Relaxed structures from a DFT study of CH3N(CH2)CHCHNCH3 adsorbed on Co/Si-terminated CoSi(100)

They can include metastable forms and reference structures, such as a clean host or a free molecule. Learned potentials proposed many of the starting structures, and made any amorphous part.

A slab (C5Co48H10N2Si48), relaxed in rev-vdW-DF2 with the first 48 atoms held:
113
Lattice="12.4992 0 0 -3.1248 9.3744 0 0 0 25" pbc="T T F"
Co 0 2.219 6
Co 6.25 2.219 6
Co 3.125 5.344 6
Co 9.374 5.344 6
Co 0 8.469 6
Co 6.25 8.469 6
Si 0.983 0 6.055
Si 7.232 0 6.055
Si 4.107 3.125 6.055
Si 10.357 3.125 6.055
Si 0.983 6.25 6.055
Si 7.232 6.25 6.055
Si 4.687 0.58 6.874
Si 10.937 0.58 6.874
Co 2.468 1.562 6.929
Co 8.718 1.562 6.929
Si 1.562 3.704 6.874
Si 7.812 3.704 6.874
Co -0.657 4.687 6.929
Co 5.593 4.687 6.929
Si -1.562 6.829 6.874
Si 4.687 6.829 6.874
Co 2.468 7.812 6.929
Co 8.718 7.812 6.929
Co 4.687 2.468 8.21
Co 10.937 2.468 8.21
Co 1.562 5.593 8.21
Co 7.812 5.593 8.21
Co -1.562 8.718 8.21
Co 4.687 8.718 8.21
Si 0.58 1.562 8.264
Si 6.829 1.562 8.264
Si 3.704 4.687 8.264
Si 9.954 4.687 8.264
Si 0.58 7.812 8.264
Si 6.829 7.812 8.264
Co 5.344 0 9.139
Co 11.594 0 9.139
Si 3.125 0.983 9.084
Si 9.374 0.983 9.084
Co 2.219 3.125 9.139
Co 8.469 3.125 9.139
Si 0 4.107 9.084
Si 6.25 4.107 9.084
Co -0.906 6.25 9.139
Co 5.344 6.25 9.139
Si 3.125 7.232 9.084
Si 9.374 7.232 9.084
Co 0.018 2.214 10.418
Co 6.272 2.235 10.425
Co 3.136 5.344 10.426
Co 9.393 5.333 10.415
Co 0.006 8.462 10.425
Co 6.26 8.477 10.429
Si 7.236 0.011 10.489
Si 4.109 3.13 10.489
Si 10.368 3.119 10.484
Si 0.981 6.249 10.492
Si 7.23 6.249 10.483
Si -2.144 9.37 10.497
Si 4.686 0.567 11.298
Si 10.955 0.562 11.303
Co 2.482 1.537 11.308
Si 1.567 3.693 11.301
Si 7.859 3.684 11.301
Co -0.633 4.657 11.308
Si -1.564 6.811 11.306
Si 4.699 6.829 11.33
Co 2.475 7.796 11.303
Co 8.728 7.773 11.303
Co 8.73 1.562 11.356
Co 5.587 4.69 11.373
Co 4.736 2.468 12.584
Co 10.998 2.475 12.594
Co 1.606 5.623 12.615
Co 7.835 5.564 12.568
Co -1.528 8.725 12.613
Co 4.713 8.742 12.601
Si 9.972 4.648 12.805
Si 3.718 4.688 12.793
Si 0.592 7.796 12.846
Si 6.848 7.781 12.841
Si 0.62 1.542 12.866
Si 6.867 1.523 12.851
Co 2.22 3.087 13.403
Si 6.377 3.956 13.438
Co -0.932 6.182 13.413
Co 2.191 9.334 13.42
Co 8.466 9.303 13.401
Si 9.498 0.906 13.486
Si 3.207 0.954 13.473
Si 0.1 4.065 13.472
Si 3.174 7.234 13.455
Si 9.445 7.169 13.475
Co 8.523 3.013 13.555
Co 5.332 6.245 13.599
C 6.077 4.125 15.337
N 8.414 3.518 15.441
C 6.051 6.626 15.393
N 5.338 5.411 15.477
H 7.137 6.553 15.518
H 5.406 3.311 15.66
H 10.443 3.97 15.715
H 3.439 4.591 15.891
H 5.58 7.463 15.915
C 7.382 4.03 16.04
C 9.647 3.407 16.226
H 9.961 2.355 16.261
C 4.123 5.351 16.301
H 3.62 6.326 16.279
H 7.487 4.397 17.073
H 9.512 3.796 17.248
H 4.388 5.09 17.34

A slab (C5Co48H10N2Si48), relaxed in rev-vdW-DF2 with the first 48 atoms held:
113
Lattice="12.4992 0 0 -3.1248 9.3744 0 0 0 25" pbc="T T F"
Co 0 2.219 6
Co 6.25 2.219 6
Co 3.125 5.344 6
Co 9.374 5.344 6
Co 0 8.469 6
Co 6.25 8.469 6
Si 0.983 0 6.055
Si 7.232 0 6.055
Si 4.107 3.125 6.055
Si 10.357 3.125 6.055
Si 0.983 6.25 6.055
Si 7.232 6.25 6.055
Si 4.687 0.58 6.874
Si 10.937 0.58 6.874
Co 2.468 1.562 6.929
Co 8.718 1.562 6.929
Si 1.562 3.704 6.874
Si 7.812 3.704 6.874
Co -0.657 4.687 6.929
Co 5.593 4.687 6.929
Si -1.562 6.829 6.874
Si 4.687 6.829 6.874
Co 2.468 7.812 6.929
Co 8.718 7.812 6.929
Co 4.687 2.468 8.21
Co 10.937 2.468 8.21
Co 1.562 5.593 8.21
Co 7.812 5.593 8.21
Co -1.562 8.718 8.21
Co 4.687 8.718 8.21
Si 0.58 1.562 8.264
Si 6.829 1.562 8.264
Si 3.704 4.687 8.264
Si 9.954 4.687 8.264
Si 0.58 7.812 8.264
Si 6.829 7.812 8.264
Co 5.344 0 9.139
Co 11.594 0 9.139
Si 3.125 0.983 9.084
Si 9.374 0.983 9.084
Co 2.219 3.125 9.139
Co 8.469 3.125 9.139
Si 0 4.107 9.084
Si 6.25 4.107 9.084
Co -0.906 6.25 9.139
Co 5.344 6.25 9.139
Si 3.125 7.232 9.084
Si 9.374 7.232 9.084
Co 0.021 2.214 10.422
Co 6.266 2.231 10.422
Co 3.138 5.342 10.423
Co 9.383 5.335 10.425
Co 0.01 8.464 10.425
Co 6.265 8.48 10.426
Si 7.237 0.009 10.491
Si 4.111 3.125 10.488
Si 10.362 3.121 10.484
Si 0.982 6.248 10.491
Si 7.226 6.242 10.495
Si -2.141 9.368 10.499
Si 4.692 0.565 11.299
Si 10.958 0.558 11.307
Co 2.486 1.537 11.315
Si 1.571 3.693 11.305
Si 7.831 3.678 11.335
Co -0.636 4.655 11.305
Co 5.605 4.668 11.335
Si -1.562 6.811 11.306
Si 4.697 6.833 11.299
Co 2.478 7.791 11.304
Co 8.729 7.772 11.312
Co 8.73 1.56 11.351
Co 4.742 2.469 12.588
Co 11.006 2.476 12.587
Co 1.613 5.619 12.607
Co 7.819 5.568 12.599
Co -1.521 8.723 12.616
Co 4.726 8.746 12.599
Si 6.865 1.553 12.849
Si 9.964 4.645 12.801
Si 3.741 4.673 12.799
Si 0.623 1.536 12.856
Si 0.602 7.787 12.854
Si 6.852 7.772 12.856
Co 2.23 3.08 13.419
Co -0.929 6.177 13.411
Si 3.221 7.208 13.45
Co 2.215 9.322 13.41
Co 8.473 9.303 13.411
Si 3.224 0.942 13.475
Si 9.502 0.903 13.479
Si 0.104 4.067 13.468
Co 5.331 6.191 13.479
Si 9.444 7.163 13.483
Co 8.534 2.996 13.557
Si 6.327 4.038 13.573
H 3.369 4.192 15.449
N 8.528 3.419 15.46
C 6.129 3.822 15.535
C 5.585 6.178 15.534
H 6.656 6.412 15.641
H 5.644 2.842 15.693
H 10.521 4.048 15.674
H 4.967 6.945 16.015
H 10.218 2.365 16.139
C 7.489 3.8 16.127
N 5.298 4.888 16.058
C 9.804 3.382 16.179
C 3.926 4.543 16.356
H 3.401 5.421 16.754
H 3.898 3.731 17.097
H 9.682 3.698 17.227
H 7.608 4.132 17.17

A slab (C5Co48H10N2Si48), relaxed in rev-vdW-DF2 with the first 48 atoms held:
113
Lattice="12.4992 0 0 -3.1248 9.3744 0 0 0 25" pbc="T T F"
Co 0 2.219 6
Co 6.25 2.219 6
Co 3.125 5.344 6
Co 9.374 5.344 6
Co 0 8.469 6
Co 6.25 8.469 6
Si 0.983 0 6.055
Si 7.232 0 6.055
Si 4.107 3.125 6.055
Si 10.357 3.125 6.055
Si 0.983 6.25 6.055
Si 7.232 6.25 6.055
Si 4.687 0.58 6.874
Si 10.937 0.58 6.874
Co 2.468 1.562 6.929
Co 8.718 1.562 6.929
Si 1.562 3.704 6.874
Si 7.812 3.704 6.874
Co -0.657 4.687 6.929
Co 5.593 4.687 6.929
Si -1.562 6.829 6.874
Si 4.687 6.829 6.874
Co 2.468 7.812 6.929
Co 8.718 7.812 6.929
Co 4.687 2.468 8.21
Co 10.937 2.468 8.21
Co 1.562 5.593 8.21
Co 7.812 5.593 8.21
Co -1.562 8.718 8.21
Co 4.687 8.718 8.21
Si 0.58 1.562 8.264
Si 6.829 1.562 8.264
Si 3.704 4.687 8.264
Si 9.954 4.687 8.264
Si 0.58 7.812 8.264
Si 6.829 7.812 8.264
Co 5.344 0 9.139
Co 11.594 0 9.139
Si 3.125 0.983 9.084
Si 9.374 0.983 9.084
Co 2.219 3.125 9.139
Co 8.469 3.125 9.139
Si 0 4.107 9.084
Si 6.25 4.107 9.084
Co -0.906 6.25 9.139
Co 5.344 6.25 9.139
Si 3.125 7.232 9.084
Si 9.374 7.232 9.084
Co 6.264 2.205 10.424
Co 0.023 2.259 10.436
Co 3.121 5.336 10.446
Co 9.39 5.331 10.429
Co -0.004 8.461 10.403
Co 6.26 8.467 10.414
Si 0.973 0.024 10.462
Si 4.109 3.112 10.499
Si 10.365 3.141 10.502
Si 0.981 6.22 10.536
Si 7.235 6.242 10.487
Si 4.105 9.371 10.492
Si 4.704 0.557 11.305
Si 10.933 0.58 11.294
Co 2.488 1.536 11.288
Co 8.728 1.538 11.313
Si 1.595 3.725 11.323
Si 7.815 3.683 11.3
Co 5.612 4.642 11.303
Si -1.58 6.834 11.297
Si 4.722 6.814 11.271
Co 8.713 7.803 11.281
Co -0.625 4.689 11.438
Co 2.495 7.761 11.362
Co 4.748 2.447 12.611
Co 10.978 2.471 12.598
Co 7.862 5.614 12.605
Si 0.514 7.865 12.628
Co 4.735 8.733 12.603
Co -1.57 8.784 12.565
Si 9.963 4.671 12.803
Co 1.551 5.644 12.837
Si 6.867 7.818 12.846
Si 6.845 1.49 12.877
Si 0.619 1.558 12.859
Si 3.77 4.665 12.872
Co 2.29 3.056 13.371
Co 8.454 3.069 13.409
Co 5.401 6.184 13.369
Si 9.403 7.257 13.431
Co 8.441 9.353 13.411
Si 3.186 0.938 13.478
Si 9.454 0.949 13.471
Si 6.351 4.044 13.462
Co -0.967 6.325 13.5
Si 3.36 7.145 13.473
Co 2.102 9.266 13.508
Si 0.153 3.902 13.576
C 1.453 6.387 14.835
N 2.325 7.577 14.873
C 0.047 6.676 15.17
C -0.391 4.235 15.407
N -0.863 5.635 15.427
H 1.904 5.574 15.433
H 11.255 3.588 15.652
H -0.195 7.629 15.655
H 9.688 5.283 16.136
H 3.597 8.737 16.071
H 0.405 4.072 16.157
C 2.807 7.982 16.198
H -2.236 6.968 16.313
C -1.944 5.912 16.383
H 3.225 7.117 16.745
H 1.989 8.421 16.79
H -1.602 5.684 17.407

A slab (C5Co48H10N2Si48), relaxed in rev-vdW-DF2 with the first 48 atoms held:
113
Lattice="12.4992 0 0 -3.1248 9.3744 0 0 0 25" pbc="T T F"
Co 0 2.219 6
Co 6.25 2.219 6
Co 3.125 5.344 6
Co 9.374 5.344 6
Co 0 8.469 6
Co 6.25 8.469 6
Si 0.983 0 6.055
Si 7.232 0 6.055
Si 4.107 3.125 6.055
Si 10.357 3.125 6.055
Si 0.983 6.25 6.055
Si 7.232 6.25 6.055
Si 4.687 0.58 6.874
Si 10.937 0.58 6.874
Co 2.468 1.562 6.929
Co 8.718 1.562 6.929
Si 1.562 3.704 6.874
Si 7.812 3.704 6.874
Co -0.657 4.687 6.929
Co 5.593 4.687 6.929
Si -1.562 6.829 6.874
Si 4.687 6.829 6.874
Co 2.468 7.812 6.929
Co 8.718 7.812 6.929
Co 4.687 2.468 8.21
Co 10.937 2.468 8.21
Co 1.562 5.593 8.21
Co 7.812 5.593 8.21
Co -1.562 8.718 8.21
Co 4.687 8.718 8.21
Si 0.58 1.562 8.264
Si 6.829 1.562 8.264
Si 3.704 4.687 8.264
Si 9.954 4.687 8.264
Si 0.58 7.812 8.264
Si 6.829 7.812 8.264
Co 5.344 0 9.139
Co 11.594 0 9.139
Si 3.125 0.983 9.084
Si 9.374 0.983 9.084
Co 2.219 3.125 9.139
Co 8.469 3.125 9.139
Si 0 4.107 9.084
Si 6.25 4.107 9.084
Co -0.906 6.25 9.139
Co 5.344 6.25 9.139
Si 3.125 7.232 9.084
Si 9.374 7.232 9.084
Co 0.012 2.215 10.429
Co 6.257 2.226 10.428
Co 3.149 5.347 10.426
Co 9.384 5.337 10.421
Co 0.009 8.468 10.422
Co 6.264 8.458 10.416
Si 0.981 0.005 10.494
Si 7.228 0.001 10.479
Si 4.111 3.129 10.501
Si 10.357 3.124 10.495
Si 0.992 6.243 10.485
Si 7.235 6.242 10.491
Si 4.705 0.574 11.328
Si 10.937 0.568 11.296
Co 2.488 1.538 11.323
Co 8.726 1.533 11.292
Si 1.574 3.689 11.305
Si 7.815 3.695 11.307
Co -0.635 4.662 11.307
Si -1.566 6.817 11.29
Si 4.715 6.814 11.3
Co 8.735 7.78 11.31
Co 5.6 4.687 11.357
Co 2.476 7.807 11.352
Co 4.72 2.471 12.623
Co 10.977 2.484 12.612
Co 1.623 5.603 12.601
Co 7.857 5.606 12.612
Co -1.522 8.747 12.613
Co 4.696 8.709 12.566
Si 0.579 7.816 12.721
Si 0.598 1.543 12.85
Si 6.843 1.538 12.821
Si 6.826 7.774 12.798
Si 3.751 4.644 12.876
Si 9.988 4.668 12.86
Si 9.446 0.938 13.438
Co 2.201 3.072 13.426
Co 8.449 3.065 13.403
Co -0.904 6.21 13.386
Co 8.439 9.308 13.398
Si 3.204 0.955 13.503
Si 0.091 4.077 13.465
Si 6.345 4.069 13.508
Si 3.217 7.092 13.486
Si 9.477 7.185 13.463
Co 5.338 6.193 13.559
Co 2.235 9.303 13.586
N 2.442 7.868 15.003
H 0.714 6.672 15.26
C 3.127 8.974 15.536
C 5.133 6.596 15.563
H 7.457 7.954 15.621
C 1.357 7.347 15.846
H 4.152 6.27 15.933
N 5.373 7.969 15.949
C 4.499 8.979 15.881
H 5.914 5.988 16.037
H 5.634 0.303 16.111
H 8.013 0.565 16.227
H 0.75 8.182 16.232
C 6.734 8.256 16.399
H 6.856 9.328 16.588
H 1.786 6.781 16.69
H 6.94 7.685 17.318
